Relaxed structures: Fm-3m ZrN(100) on Fm-3m SrO(100)

5 cells of ZrN(100) on 4 of SrO(100), with [031] along [011]; the film is strained by +0.5% and +0.5% in the plane and +0.1% along its normal. The learned potential PET-MAD placed the film on the substrate, for up to three pairs of terminations. DFT then relaxed up to 6 Å on each side of the interface, with the rest of the substrate held and the rest of the film rigid, and the same atoms of each slab alone.

The strained slab of Fm-3m ZrN(100) alone (30 N and 30 Zr atoms), relaxed in r2SCAN+rVV10:
60
Lattice="7.2816 0 0 0 7.2816 0 0 0 25.6" pbc="T T F"
N 0.384 1.06 7.053
N 3.297 2.516 7.053
N 6.21 3.973 7.053
N 1.841 5.429 7.053
N 4.753 6.885 7.053
Zr 2.569 0.332 7.194
Zr 5.481 1.788 7.194
Zr 1.113 3.245 7.194
Zr 4.025 4.701 7.194
Zr 6.938 6.157 7.194
N 2.569 0.332 9.331
N 5.481 1.788 9.331
N 1.113 3.245 9.331
N 4.025 4.701 9.331
N 6.938 6.157 9.331
Zr 0.384 1.06 9.406
Zr 3.297 2.516 9.406
Zr 6.21 3.973 9.406
Zr 1.841 5.429 9.406
Zr 4.753 6.886 9.406
Zr 2.569 0.332 11.655
N 0.384 1.06 11.655
Zr 5.481 1.788 11.655
N 3.297 2.516 11.655
Zr 1.113 3.244 11.655
N 6.21 3.973 11.655
Zr 4.025 4.701 11.655
N 1.841 5.429 11.655
Zr 6.938 6.157 11.655
N 4.753 6.885 11.655
N 2.569 0.332 13.946
Zr 0.384 1.06 13.946
N 5.481 1.788 13.946
Zr 3.297 2.516 13.946
N 1.113 3.244 13.946
Zr 6.21 3.973 13.946
N 4.025 4.701 13.946
Zr 1.841 5.429 13.946
N 6.938 6.157 13.946
Zr 4.753 6.885 13.946
Zr 2.568 0.331 16.219
Zr 5.481 1.787 16.219
Zr 1.112 3.243 16.219
Zr 4.024 4.7 16.219
Zr 6.937 6.156 16.219
N 0.385 1.059 16.251
N 3.297 2.516 16.251
N 6.21 3.972 16.251
N 1.841 5.428 16.251
N 4.754 6.885 16.251
Zr 0.385 1.061 18.398
Zr 3.297 2.517 18.398
Zr 6.21 3.973 18.398
Zr 1.841 5.43 18.398
Zr 4.754 6.886 18.398
N 2.571 0.333 18.596
N 5.483 1.789 18.596
N 1.114 3.246 18.596
N 4.027 4.702 18.596
N 6.94 6.158 18.596
